Relaxed structures: I4/mmm Sr4As2O(001) on 4H SiC(10-10)

4 cells of Sr4As2O(001) on 3 of SiC(10-10), with [100] along [1-210]; the film is strained by +4.0% and −4.7% in the plane and +0.5% along its normal. The learned potential PET-MAD placed the film on the substrate, for up to three pairs of terminations. DFT then relaxed up to 6 Å on each side of the interface, with the rest of the substrate held and the rest of the film rigid, and the same atoms of each slab alone.

The interface (24 As, 84 C, 12 O, 84 Si and 48 Sr atoms), relaxed in r2SCAN+rVV10:
252
Lattice="9.2219 0 0 0 10.0628 0 0 0 56" pbc="T T F"
C 1.535 0.694 7.124
C 4.609 0.694 7.124
C 7.683 0.694 7.124
Si 1.536 2.399 7.185
Si 4.61 2.399 7.185
Si 7.684 2.399 7.185
C 3.072 3.258 7.742
C 6.146 3.258 7.742
C 9.22 3.258 7.742
Si 3.072 9.985 7.733
Si 6.146 9.985 7.733
Si 9.22 9.985 7.733
Si 3.072 5.066 8.039
Si 6.146 5.066 8.039
Si 9.22 5.066 8.039
C 3.071 8.194 7.97
C 6.146 8.194 7.97
C 9.22 8.194 7.97
Si 1.535 7.62 8.704
Si 4.609 7.62 8.704
Si 7.683 7.62 8.704
C 1.536 5.689 8.776
C 4.61 5.689 8.776
C 7.684 5.689 8.776
C 3.073 0.627 9.65
C 6.147 0.627 9.65
C 9.221 0.627 9.65
Si 0 2.467 9.685
Si 3.074 2.467 9.685
Si 6.148 2.467 9.685
Si 1.536 0.002 10.521
Si 4.61 0.002 10.521
Si 7.684 0.002 10.521
C 1.536 3.169 10.509
C 4.61 3.169 10.509
C 7.684 3.169 10.509
Si 1.537 5.047 10.581
Si 4.611 5.047 10.581
Si 7.685 5.047 10.581
C 1.536 8.179 10.558
C 4.61 8.179 10.558
C 7.684 8.179 10.558
C -0.001 5.664 11.426
C 3.073 5.664 11.426
C 6.147 5.664 11.426
Si 0 7.579 11.419
Si 3.074 7.579 11.419
Si 6.148 7.579 11.419
C 1.537 0.625 12.315
C 4.611 0.625 12.315
C 7.685 0.625 12.315
Si 1.537 2.516 12.315
Si 4.611 2.516 12.315
Si 7.685 2.516 12.315
Si 0 0.001 13.202
Si 3.074 0.001 13.202
Si 6.148 0.001 13.202
C 0 3.147 13.202
C 3.074 3.147 13.202
C 6.148 3.147 13.202
Si 0 5.033 13.202
Si 3.074 5.033 13.202
Si 6.148 5.033 13.202
C 0 8.178 13.202
C 3.074 8.178 13.202
C 6.148 8.178 13.202
C 1.537 5.656 14.09
C 4.611 5.656 14.09
C 7.685 5.656 14.09
Si 1.537 7.548 14.09
Si 4.611 7.548 14.09
Si 7.685 7.548 14.09
C 0 0.625 14.977
C 3.074 0.625 14.977
C 6.148 0.625 14.977
Si 0 2.516 14.977
Si 3.074 2.516 14.977
Si 6.148 2.516 14.977
Si 1.537 0.001 15.864
Si 4.611 0.001 15.864
Si 7.685 0.001 15.864
C 1.537 3.147 15.864
C 4.611 3.147 15.864
C 7.685 3.147 15.864
Si 1.537 5.033 15.864
Si 4.611 5.033 15.864
Si 7.685 5.033 15.864
C 1.537 8.178 15.864
C 4.611 8.178 15.864
C 7.685 8.178 15.864
C 0 5.656 16.752
C 3.074 5.656 16.752
C 6.148 5.656 16.752
Si 0 7.548 16.752
Si 3.074 7.548 16.752
Si 6.148 7.548 16.752
C 1.537 0.625 17.639
C 4.611 0.625 17.639
C 7.685 0.625 17.639
Si 1.537 2.516 17.639
Si 4.611 2.516 17.639
Si 7.685 2.516 17.639
Si 0 0.001 18.527
Si 3.074 0.001 18.527
Si 6.148 0.001 18.527
C 0 3.147 18.527
C 3.074 3.147 18.527
C 6.148 3.147 18.527
Si 0 5.033 18.527
Si 3.074 5.033 18.527
Si 6.148 5.033 18.527
C 0 8.178 18.527
C 3.074 8.178 18.527
C 6.148 8.178 18.527
C 1.537 5.656 19.414
C 4.611 5.656 19.414
C 7.685 5.656 19.414
Si 1.537 7.548 19.414
Si 4.611 7.548 19.414
Si 7.685 7.548 19.414
C 3.082 0.637 20.314
C 6.148 0.632 20.319
C 9.215 0.636 20.314
Si 0.006 2.544 20.317
Si 3.068 2.544 20.317
Si 6.148 2.537 20.305
Si 1.537 0.003 21.138
C 1.537 3.149 21.201
C 4.613 3.138 21.174
C 7.683 3.139 21.174
Si 1.538 5.035 21.204
Si 4.612 5.024 21.207
Si 7.684 5.025 21.207
C 1.537 8.19 21.224
C 4.597 8.182 21.184
C 7.7 8.183 21.183
Si 4.62 10.059 21.183
Si 7.676 10.06 21.183
Si 6.148 7.473 21.982
C 6.148 5.615 22.081
C 0.005 5.657 22.088
C 3.069 5.658 22.088
Si 0 7.511 22.088
Si 3.075 7.512 22.089
C 1.537 0.673 22.972
C 4.628 0.659 23.037
C 7.668 0.66 23.038
Si 4.622 2.609 22.997
Si 7.674 2.609 22.997
Si 1.537 2.617 23.057
Si 0.009 9.99 23.591
Si 3.065 9.99 23.592
C 6.149 8.168 23.658
C 3.094 3.174 23.84
C 9.202 3.174 23.84
C 6.148 3.124 23.888
Si 0.032 5.035 23.937
Si 3.045 5.036 23.938
Si 6.148 9.989 23.892
Si 6.147 5.002 23.993
C 0.006 8.233 23.98
C 3.07 8.233 23.981
Si 4.703 7.533 24.619
Si 7.596 7.529 24.612
C 4.605 5.756 24.687
C 7.692 5.754 24.684
C 1.537 5.702 24.781
Si 1.537 7.508 24.909
Sr 4.126 2.02 26.022
Sr 8.168 2.017 26.021
As 6.13 9.211 26.346
Sr 3.494 5.51 27.046
Sr 8.801 5.508 27.045
As 1.535 8.153 27.289
As 1.536 3.172 27.718
As 6.149 3.472 27.767
Sr 1.536 0.642 29.334
Sr 6.146 0.773 29.431
O 3.842 5.84 29.717
O 8.453 5.839 29.719
Sr 3.795 8.294 29.781
Sr 8.499 8.293 29.781
Sr 3.802 3.128 29.879
Sr 8.492 3.127 29.879
Sr 6.147 5.575 29.937
Sr 1.536 5.641 29.957
O 3.844 0.669 30.056
O 8.45 0.668 30.054
As 1.536 3.214 31.981
As 6.147 3.214 31.981
As 1.536 8.245 31.981
As 6.147 8.245 31.981
Sr 3.842 0.697 32.588
Sr 8.453 0.697 32.588
Sr 3.842 5.729 32.588
Sr 8.453 5.729 32.588
Sr 1.537 3.213 35.095
Sr 6.148 3.213 35.095
Sr 1.537 8.245 35.095
Sr 6.148 8.245 35.095
As 3.841 0.698 35.702
As 8.452 0.698 35.702
As 3.841 5.729 35.702
As 8.452 5.729 35.702
Sr 1.535 0.698 37.936
Sr 6.146 0.698 37.936
O 1.536 3.214 37.936
Sr 3.842 3.213 37.937
O 6.147 3.214 37.936
Sr 8.453 3.213 37.937
Sr 1.535 5.729 37.936
Sr 6.146 5.729 37.936
O 1.536 8.245 37.936
Sr 3.842 8.245 37.937
O 6.147 8.245 37.936
Sr 8.453 8.245 37.937
As 3.842 0.698 40.17
As 8.453 0.698 40.17
As 3.842 5.729 40.17
As 8.453 5.729 40.17
Sr 1.537 3.213 40.777
Sr 6.147 3.213 40.777
Sr 1.537 8.244 40.777
Sr 6.147 8.244 40.777
Sr 3.842 0.697 43.284
Sr 8.453 0.697 43.284
Sr 3.842 5.729 43.284
Sr 8.453 5.729 43.284
As 1.535 3.214 43.891
As 6.146 3.214 43.891
As 1.535 8.245 43.891
As 6.146 8.245 43.891
Sr 1.534 0.701 46.13
Sr 6.146 0.701 46.13
Sr 1.534 5.732 46.13
Sr 6.146 5.732 46.13
Sr 3.837 3.216 46.236
Sr 8.448 3.216 46.236
Sr 3.837 8.247 46.236
Sr 8.448 8.247 46.236
O 3.84 0.697 46.37
O 8.451 0.697 46.37
O 3.84 5.728 46.37
O 8.451 5.728 46.37
As 1.532 3.208 48.397
As 6.143 3.208 48.397
As 1.532 8.24 48.397
As 6.143 8.24 48.397
Sr 3.843 0.706 48.933
Sr 8.454 0.706 48.933
Sr 3.843 5.738 48.933
Sr 8.454 5.738 48.933

The strained slab of I4/mmm Sr4As2O(001) alone (24 As, 12 O and 48 Sr atoms), relaxed in r2SCAN+rVV10:
84
Lattice="9.2219 0 0 0 10.0628 0 0 0 35.84" pbc="T T F"
Sr 3.845 0.609 6.945
Sr 8.457 0.602 6.945
Sr 3.846 5.633 6.945
Sr 8.456 5.641 6.946
As 6.15 3.119 7.408
As 1.539 8.15 7.408
As 1.541 3.12 7.479
As 6.152 8.151 7.479
O 3.845 0.605 9.479
O 8.457 0.604 9.48
O 3.846 5.636 9.48
O 8.457 5.636 9.481
Sr 3.949 3.121 9.608
Sr 8.353 3.121 9.605
Sr 3.742 8.152 9.604
Sr 8.56 8.152 9.608
Sr 6.151 0.468 9.725
Sr 1.54 0.744 9.726
Sr 1.54 5.5 9.726
Sr 6.151 5.775 9.727
As 1.54 3.121 11.966
As 6.151 3.121 11.966
As 1.54 8.152 11.966
As 6.151 8.152 11.966
Sr 3.846 0.605 12.573
Sr 8.457 0.605 12.573
Sr 3.846 5.636 12.573
Sr 8.457 5.636 12.573
Sr 1.541 3.12 15.08
Sr 6.152 3.12 15.08
Sr 1.541 8.152 15.08
Sr 6.152 8.152 15.08
As 3.845 0.605 15.687
As 8.456 0.605 15.687
As 3.845 5.636 15.687
As 8.456 5.636 15.687
Sr 1.539 0.605 17.921
Sr 6.15 0.605 17.921
O 1.54 3.121 17.921
Sr 3.846 3.12 17.922
O 6.151 3.121 17.921
Sr 8.457 3.12 17.922
Sr 1.539 5.637 17.921
Sr 6.15 5.637 17.921
O 1.54 8.153 17.921
Sr 3.846 8.152 17.922
O 6.151 8.153 17.921
Sr 8.457 8.152 17.922
As 3.846 0.605 20.155
As 8.457 0.605 20.155
As 3.846 5.637 20.155
As 8.457 5.637 20.155
Sr 1.54 3.12 20.762
Sr 6.151 3.12 20.762
Sr 1.54 8.152 20.762
Sr 6.151 8.152 20.762
Sr 3.846 0.605 23.269
Sr 8.457 0.605 23.269
Sr 3.846 5.636 23.269
Sr 8.457 5.636 23.269
As 1.539 3.121 23.876
As 6.15 3.121 23.876
As 1.539 8.152 23.876
As 6.15 8.152 23.876
Sr 1.538 0.608 26.115
Sr 6.149 0.608 26.115
Sr 1.538 5.64 26.115
Sr 6.149 5.64 26.115
Sr 3.841 3.123 26.221
Sr 8.452 3.123 26.221
Sr 3.841 8.154 26.221
Sr 8.452 8.154 26.221
O 3.844 0.604 26.355
O 8.455 0.604 26.355
O 3.844 5.636 26.355
O 8.455 5.636 26.355
As 1.536 3.116 28.382
As 6.147 3.116 28.382
As 1.536 8.147 28.382
As 6.147 8.147 28.382
Sr 3.846 0.614 28.918
Sr 8.457 0.614 28.918
Sr 3.846 5.645 28.918
Sr 8.457 5.645 28.918
